Relaxed structures from a DFT study of the aqueous equilibrium [Pt(OH)3(H2O)]⁻ ⇌ [Pt(OH)4]²⁻ + H⁺

They can include metastable forms and fragments. Learned potentials proposed many of the starting structures.

A dissolved species (4 H, 4 O and 1 Pt atoms, charge -2, singlet), relaxed in B3LYP-D4 in a continuum of water:
9
pbc="F F F"
Pt 0.075 -0.047 0.209
O -0.633 -0.856 -1.535
O -1.307 1.462 0.131
O 0.777 0.705 1.98
O 1.486 -1.526 0.355
H 1.363 -2.089 -0.424
H 0.247 1.489 2.185
H -0.153 -0.421 -2.254
H -1.856 1.282 -0.647

A dissolved species (4 H, 4 O and 1 Pt atoms, charge -2, singlet), relaxed in B3LYP-D4 in a continuum of water:
9
pbc="F F F"
Pt 0.005 0.002 0.003
O -0.678 -0.449 1.882
O -0.78 1.888 0.165
O 0.788 -1.885 -0.161
O 0.687 0.45 -1.877
H -0.452 -1.375 2.052
H -1.197 1.95 1.036
H 1.198 -1.948 -1.036
H 0.429 1.365 -2.062

A dissolved species (2 H, 3 O and 1 Pt atoms, charge -2, singlet), relaxed in B3LYP-D4 in a continuum of water:
6
pbc="F F F"
Pt -0.625 -0.045 -0.196
O 1.163 0.908 -0.619
O 0.687 -0.7 1.266
O -2.389 -0.204 -0.784
H 0.992 1.379 -1.447
H 0.172 -1.338 1.78

A dissolved species with 12 outer waters (28 H, 16 O and 1 Pt atoms, charge -2, singlet), relaxed in B3LYP-D4 in a continuum of water:
45
pbc="F F F"
Pt 0.144 0.243 0.662
O -0.394 0.031 2.623
O -0.115 2.268 0.838
O 0.353 -1.786 0.465
O 0.653 0.458 -1.312
H -0.148 -0.862 2.921
H 0.098 2.511 1.758
H 1.096 -1.934 -0.148
H 0.929 1.38 -1.46
O 4.961 -0.664 -1.873
H 4.952 0.083 -2.49
H 4.015 -0.959 -1.824
O 1.558 -3.032 -3.848
H 1.142 -3.85 -3.537
H 0.821 -2.515 -4.265
O -1.452 -0.482 -2.639
H -1.664 -1.251 -2.062
H -0.671 -0.057 -2.175
O -1.808 -2.581 -0.822
H -1.621 -3.457 -1.19
H -0.974 -2.322 -0.318
O 0.396 2.291 3.808
H 0.169 1.386 3.453
H -0.459 2.615 4.16
O -0.398 -1.456 -4.906
H -1.099 -1.925 -5.384
H -0.836 -1.095 -4.083
O -2.893 0.954 2.838
H -2.951 1.503 2.023
H -1.99 0.529 2.772
O 1.237 3.39 -1.117
H 2.162 3.481 -0.847
H 0.761 3.035 -0.305
O -2.274 2.948 4.588
H -2.497 2.666 5.487
H -2.57 2.202 4.001
O 2.383 -1.507 -1.663
H 2.081 -2.037 -2.436
H 1.768 -0.716 -1.612
O 0.526 -2.817 2.877
H 1.45 -2.777 3.165
H 0.535 -2.483 1.928
O -2.721 2.578 0.55
H -2.936 3.499 0.761
H -1.719 2.514 0.639

A dissolved species with 12 outer waters (28 H, 16 O and 1 Pt atoms, charge -2, singlet), relaxed in B3LYP-D4 in a continuum of water:
45
pbc="F F F"
Pt -0.035 0.674 0.333
O -0.2 1.048 2.338
O -1.363 2.192 -0.028
O 1.304 -0.827 0.715
O 0.17 0.328 -1.672
H 0.252 0.34 2.819
H -2.052 2.145 0.653
H 1.287 -1.42 -0.059
H -0.57 0.747 -2.147
O -0.038 4.468 0.196
H -0.58 3.626 0.096
H -0.69 5.181 0.27
O 0.17 -2.287 2.603
H 0.636 -1.76 1.881
H 0.474 -3.199 2.494
O -1.252 -3.878 -1.716
H -0.436 -3.319 -1.804
H -1.019 -4.561 -1.07
O -2.227 1.866 -2.499
H -1.969 2.05 -1.546
H -1.987 2.67 -2.983
O 3.218 -1.665 -3.272
H 3.097 -0.725 -2.967
H 3.133 -1.63 -4.237
O 3.627 0.4 0.381
H 2.772 -0.099 0.565
H 4.328 -0.265 0.447
O 0.839 -2.194 -1.861
H 0.499 -1.248 -1.882
H 1.649 -2.176 -2.416
O 2.741 0.818 -2.256
H 1.762 0.713 -2.084
H 3.143 0.731 -1.363
O -2.545 -1.897 2.169
H -1.583 -2.056 2.323
H -2.683 -0.954 2.419
O -3.049 -2.022 -0.575
H -2.84 -1.982 0.387
H -2.421 -2.68 -0.945
O -2.779 0.82 2.758
H -2.974 1.046 3.679
H -1.782 0.944 2.655
O 0.867 3.509 2.713
H 0.503 2.588 2.618
H 0.603 3.942 1.873

A dissolved species with 12 outer waters (28 H, 16 O and 1 Pt atoms, charge -2, singlet), relaxed in B3LYP-D4 in a continuum of water:
45
pbc="F F F"
Pt 1.215 0.813 0.938
O -0.24 1.118 2.352
O 0.681 2.576 0.037
O 1.711 -0.976 1.803
O 2.636 0.485 -0.496
H -0.028 0.571 3.131
H 0.418 3.194 0.742
H 2.666 -1.109 1.666
H 2.837 1.33 -0.935
O -0.34 3.745 2.611
H -1.268 3.994 2.493
H -0.34 2.741 2.601
O -2.463 0.451 1.181
H -1.626 0.693 1.703
H -3.213 0.604 1.773
O 0.859 -0.84 4.28
H 1.241 -0.97 3.357
H 0.263 -1.591 4.414
O -1.059 -0.461 -2.499
H -0.114 -0.725 -2.349
H -1.182 0.417 -2.052
O -1.837 -0.523 -5.119
H -1.563 -0.502 -4.168
H -2.628 -1.082 -5.133
O 0.507 -2.82 0.268
H 0.939 -2.15 0.871
H -0.416 -2.501 0.155
O 1.461 -1.398 -1.979
H 1.169 -1.999 -1.255
H 1.929 -0.662 -1.487
O -1.604 1.847 -1.13
H -2.058 1.422 -0.372
H -0.741 2.161 -0.729
O -2.069 -1.818 -0.301
H -1.772 -1.394 -1.143
H -2.257 -1.052 0.295
O 2.696 3.291 -1.487
H 2.352 3.346 -2.391
H 1.889 3.104 -0.914
O 4.522 -0.868 0.746
H 3.874 -0.319 0.209
H 4.701 -1.647 0.199
O -4.286 -3.379 -0.713
H -3.48 -2.825 -0.562
H -3.979 -4.291 -0.61

A dissolved species with 12 outer waters (28 H, 16 O and 1 Pt atoms, charge -2, singlet), relaxed in B3LYP-D4 in a continuum of water:
45
pbc="F F F"
Pt 0.157 0.101 0.185
O -1.073 -0.162 1.8
O -1.188 1.49 -0.494
O 1.443 -1.34 0.862
O 1.356 0.324 -1.462
H -0.627 -0.768 2.42
H -1.993 1.397 0.037
H 2.347 -1.086 0.608
H 1.32 1.246 -1.782
O 3.784 -0.241 -0.63
H 2.883 -0.006 -1.017
H 4.129 -0.941 -1.203
O -2.673 -2.032 0.651
H -2.131 -1.296 1.047
H -2.263 -2.201 -0.23
O -0.25 -0.749 -3.324
H 0.417 -0.431 -2.648
H -0.811 0.051 -3.427
O 0.861 -3.567 -0.421
H 1.575 -3.725 -1.056
H 1.117 -2.714 0.055
O -1.07 2.128 3.093
H -1.854 2.613 2.797
H -1.099 1.251 2.59
O -0.056 3.873 -0.29
H 0.452 3.829 0.55
H -0.541 2.995 -0.316
O 0.529 -2.273 3.189
H 0.982 -1.96 2.359
H -0.144 -2.914 2.873
O -1.497 -3.978 2.172
H -2.128 -4.243 2.857
H -1.983 -3.311 1.62
O -1.459 1.815 -3.119
H -0.629 2.306 -3.264
H -1.442 1.665 -2.13
O 1.154 3.447 2.211
H 1.269 4.224 2.778
H 0.355 2.981 2.573
O -1.419 -2.731 -1.748
H -1.083 -1.999 -2.32
H -0.605 -3.075 -1.306
O 1.145 3.023 -2.568
H 0.819 3.453 -1.734
H 1.924 3.53 -2.84

A dissolved species with 12 outer waters (28 H, 16 O and 1 Pt atoms, charge -2, singlet), relaxed in B3LYP-D4 in a continuum of water:
45
pbc="F F F"
Pt -0.262 0.278 -0.39
O -1.114 0.404 1.467
O -1.172 2.02 -0.946
O 0.712 -1.433 0.168
O 0.634 0.171 -2.228
H -1.394 -0.486 1.727
H -1.936 2.172 -0.361
H 0.839 -1.966 -0.634
H 0.019 0.59 -2.857
O -2.974 -3.169 0.79
H -3.187 -4.112 0.717
H -2.088 -3.138 1.234
O 4.64 1.487 -0.592
H 3.841 1.734 -1.127
H 5.377 1.932 -1.035
O -0.501 -2.926 1.921
H -0.02 -2.36 1.226
H -0.041 -3.779 1.922
O -1.565 1.727 -3.537
H -1.201 2.518 -3.96
H -1.496 1.906 -2.552
O 0.054 -1.59 4.344
H 0.404 -0.733 4.01
H -0.157 -2.088 3.523
O -3.193 1.999 1.2
H -2.428 1.376 1.394
H -3.073 2.743 1.809
O 2.444 2.145 -2.062
H 1.905 2.83 -1.604
H 1.813 1.371 -2.14
O 0.275 -2.459 -2.719
H 0.468 -1.485 -2.625
H -0.652 -2.517 -2.414
O -2.391 -1.926 -1.633
H -2.625 -2.41 -0.807
H -1.874 -1.156 -1.304
O 0.684 3.882 -0.738
H 0.405 4.629 -1.287
H -0.068 3.214 -0.8
O 2.831 -0.705 1.575
H 3.094 -1.473 2.102
H 2.076 -1.031 0.998
O 0.985 0.776 3.111
H 0.204 0.706 2.494
H 1.711 0.334 2.617

A dissolved species with 12 outer waters (28 H, 16 O and 1 Pt atoms, charge -2, singlet), relaxed in B3LYP-D4 in a continuum of water:
45
pbc="F F F"
Pt -0.297 0.326 -0.637
O -1.072 -0.322 1.15
O -1.194 2.145 -0.332
O 0.666 -1.458 -0.887
O 0.471 0.937 -2.425
H -0.48 -0.022 1.855
H -2.094 1.964 -0.01
H 0.898 -1.552 -1.826
H 0.016 1.752 -2.705
O 1.465 -3.493 2.37
H 0.869 -3.662 1.591
H 2.065 -4.253 2.396
O -1.136 3.402 -2.64
H -0.571 4.181 -2.528
H -1.205 2.995 -1.722
O -2.346 -2.635 1.522
H -1.837 -1.78 1.427
H -3.223 -2.422 1.14
O 3.082 1.24 -2.232
H 3.364 1.71 -3.03
H 2.081 1.162 -2.313
O 0.837 -1.171 -3.972
H 1.765 -1.114 -4.243
H 0.669 -0.322 -3.467
O -3.455 0.789 1.12
H -2.538 0.384 1.233
H -3.685 1.159 1.985
O 2.405 1.302 2.107
H 1.521 1.727 2.021
H 2.329 0.387 1.74
O 3.764 2.651 0.074
H 3.514 2.161 -0.743
H 3.3 2.174 0.801
O 0.09 2.845 1.895
H -0.413 2.608 1.058
H -0.542 2.7 2.613
O -0.176 -3.735 0.205
H 0.117 -2.892 -0.252
H -1.04 -3.488 0.608
O 2.525 -1.237 1.03
H 1.898 -1.298 0.256
H 2.255 -1.99 1.598
O -4.751 -1.538 0.448
H -5.528 -1.662 1.013
H -4.384 -0.655 0.708
